Relaxed structures: ZrS3 on Bi2Te3

In the stack, the two sheets are strained by up to about 3% to share a cell.

The stack (Bi20S54Te30Zr18), relaxed in r2SCAN+rVV10:
122
Lattice="11.816 0 0 -5.2088 14.1459 0 0 0 30.9818" pbc="T T F"
Te 4.242 1.406 7.015
Te 8.448 2.819 7.014
Te 0.838 4.233 7.014
Te 5.043 5.648 7.014
Te -2.567 7.062 7.012
Te 1.637 8.478 7.013
Te 5.842 9.893 7.012
Te -1.768 11.308 7.012
Te 2.437 12.723 7.014
Te -5.172 14.137 7.013
Bi 6.748 0.94 8.719
Bi -0.863 2.355 8.72
Bi 3.342 3.773 8.72
Bi 7.548 5.188 8.721
Bi -0.064 6.603 8.721
Bi 4.143 8.02 8.722
Bi -3.466 9.431 8.725
Bi 0.74 10.844 8.724
Bi 4.946 12.256 8.723
Bi -2.666 13.669 8.72
Te 9.281 0.469 10.781
Te 1.671 1.884 10.783
Te 5.877 3.303 10.781
Te -1.735 4.715 10.779
Te 2.467 6.134 10.778
Te 6.674 7.548 10.772
Te -0.938 8.962 10.772
Te 3.268 10.377 10.771
Te 7.475 11.784 10.774
Te -0.137 13.201 10.78
Bi 4.205 1.409 12.834
Bi 8.398 2.825 12.829
Bi 0.795 4.243 12.82
Bi 4.997 5.662 12.825
Bi 9.198 7.079 12.819
Bi 1.598 8.494 12.832
Bi 5.794 9.907 12.84
Bi -1.806 11.32 12.84
Bi 2.398 12.733 12.845
Bi 6.602 14.142 12.833
Te 10.924 2.359 14.529
Te 3.308 3.779 14.529
Te 7.507 5.203 14.53
Te -0.111 6.618 14.521
Te 4.09 8.027 14.548
Te 8.291 9.442 14.543
Te -2.699 13.682 14.549
Te 6.717 0.947 14.557
Te 0.688 10.857 14.557
Te 4.903 12.27 14.561
S 9.582 1.089 18.033
S 1.867 1.359 18.035
S 6.364 2.659 18.044
S 4.072 6.054 18.033
S 8.579 7.37 18.037
S 0.871 7.64 18.045
S 6.283 10.786 18.039
S -1.045 12.075 18.045
S 3.059 12.362 18.038
S -0.141 13.932 18.039
S 10.478 2.951 18.085
S 3.152 4.208 18.107
S 7.281 4.509 18.095
S -0.037 5.786 18.077
S 5.373 8.932 18.061
S -2.321 9.221 18.068
S 2.175 10.496 18.062
S -4.254 13.651 18.054
Zr -0.186 1.223 19.643
Zr -1.184 7.504 19.648
Zr 7.43 9.078 19.644
Zr 4.227 10.658 19.642
Zr 1.012 12.22 19.636
Zr -2.193 13.794 19.637
Zr 8.419 2.782 19.652
Zr 5.22 4.362 19.658
Zr 2.023 5.943 19.653
S 7.325 0.431 20.513
S 4.121 2.003 20.518
S 0.918 3.578 20.523
S 9.527 5.148 20.523
S 6.327 6.722 20.521
S 3.123 8.296 20.518
S -0.085 9.866 20.519
S -3.289 11.438 20.517
S 5.324 13.011 20.514
S 1.422 0.437 21.526
S 10.028 2 21.529
S 6.824 3.574 21.536
S 3.624 5.155 21.537
S 0.418 6.724 21.533
S -2.789 8.293 21.53
S 5.825 9.868 21.525
S 2.618 11.441 21.523
S -0.585 13.011 21.521
Zr 5.725 1.222 22.401
Zr 2.522 2.796 22.402
Zr -0.685 4.364 22.402
Zr 7.926 5.936 22.407
Zr 4.723 7.51 22.403
Zr 1.52 9.081 22.401
Zr -1.686 10.655 22.401
Zr 6.924 12.225 22.398
Zr 3.718 13.793 22.4
S 3.672 1.086 23.996
S 7.783 1.366 23.988
S 0.47 2.651 23.994
S 4.581 2.941 23.989
S 9.08 4.224 23.994
S 1.369 4.51 23.987
S 5.87 5.8 23.998
S -1.831 6.08 23.991
S 2.667 7.37 23.995
S 6.781 7.653 23.99
S -0.537 8.943 23.992
S 3.576 9.225 23.99
S -3.74 10.516 23.992
S 0.373 10.797 23.987
S 4.871 12.08 23.992
S -2.835 12.372 23.987
S 1.664 13.657 23.994
S 5.773 13.939 23.985
